Relaxed point defects in CrTi8B18 (P6/mmm)

Each is one defect in a periodic cell, named by the atoms that it adds and removes. Nearby atoms may have rearranged, and its site needn't be the most stable one. Unless it was free, the lattice is the bulk crystal's, which may come from another functional.

One interstitial O atom (B54Cr3OTi24, net moment 5.2 μB), relaxed in r2SCAN with the lattice free:
82
Lattice="-4.5419 -7.8703 -0.0171 -9.0838 0 0 0 -0.0207 -9.7032" pbc="T T T"
O -4.541 -6.339 -9.299
B -9.083 -7.01 -8.094
B -10.589 -6.133 -8.081
B -7.576 -6.133 -8.081
B -10.593 -4.378 -8.099
B -7.572 -4.378 -8.099
B -9.083 -3.498 -8.095
B -6.063 -3.494 -8.078
B -3.019 -3.494 -8.078
B -6.064 -1.753 -8.088
B -3.017 -1.753 -8.088
B -9.083 -1.737 -8.106
B -7.586 -0.859 -8.1
B -4.541 -0.886 -8.09
B -1.496 -0.859 -8.1
B -4.541 -4.307 -7.972
B -12.02 -7.04 -7.885
B -6.145 -7.04 -7.885
B -4.541 -6.14 -7.894
Cr -4.541 -7.876 -6.494
Ti -12.098 -5.249 -6.471
Ti -9.083 -5.25 -6.479
Ti -6.067 -5.249 -6.471
Ti -7.578 -2.616 -6.481
Ti -4.541 -2.62 -6.467
Ti -1.503 -2.616 -6.481
Ti -6.037 -0.023 -6.44
Ti -3.044 -0.023 -6.44
B -12.125 -7.015 -4.871
B -9.083 -7.004 -4.857
B -6.04 -7.015 -4.871
B -10.596 -6.135 -4.868
B -7.569 -6.135 -4.868
B -4.541 -6.147 -4.885
B -10.592 -4.378 -4.87
B -7.573 -4.378 -4.87
B -4.541 -4.382 -4.864
B -9.083 -3.5 -4.866
B -6.057 -3.503 -4.867
B -3.025 -3.503 -4.867
B -6.062 -1.758 -4.852
B -3.019 -1.758 -4.852
B -9.083 -1.741 -4.874
B -7.583 -0.877 -4.867
B -1.498 -0.877 -4.867
B -4.541 -0.883 -4.848
Ti -12.109 -5.262 -3.285
Ti -9.083 -5.258 -3.258
Ti -6.056 -5.262 -3.285
Ti -10.595 -2.631 -3.266
Ti -7.57 -2.631 -3.266
Cr -9.083 -0.024 -3.3
Ti -4.541 -2.632 -3.245
Ti -6.059 -0.013 -3.247
Ti -3.022 -0.013 -3.247
B -4.541 -6.161 -1.862
B -12.128 -7.027 -1.695
B -6.037 -7.027 -1.695
B -10.597 -4.386 -1.659
B -7.568 -4.386 -1.659
B -4.541 -4.391 -1.672
B -9.083 -3.519 -1.66
B -9.083 -1.781 -1.703
B -7.578 -0.894 -1.67
B -1.503 -0.894 -1.67
B -9.083 -7.004 -1.634
B -10.605 -6.137 -1.643
B -7.561 -6.137 -1.643
B -6.057 -3.508 -1.647
B -3.024 -3.508 -1.647
B -6.057 -1.758 -1.634
B -3.025 -1.758 -1.634
B -4.541 -0.882 -1.625
Cr -9.083 -0.226 -0.181
Ti -10.625 -7.866 -0.017
Ti -7.541 -7.866 -0.017
Ti -12.073 -5.212 -0.032
Ti -9.083 -5.248 -0.018
Ti -6.093 -5.212 -0.032
Ti -10.59 -2.613 -0.023
Ti -7.575 -2.613 -0.023
Ti -4.541 -2.639 -0.006
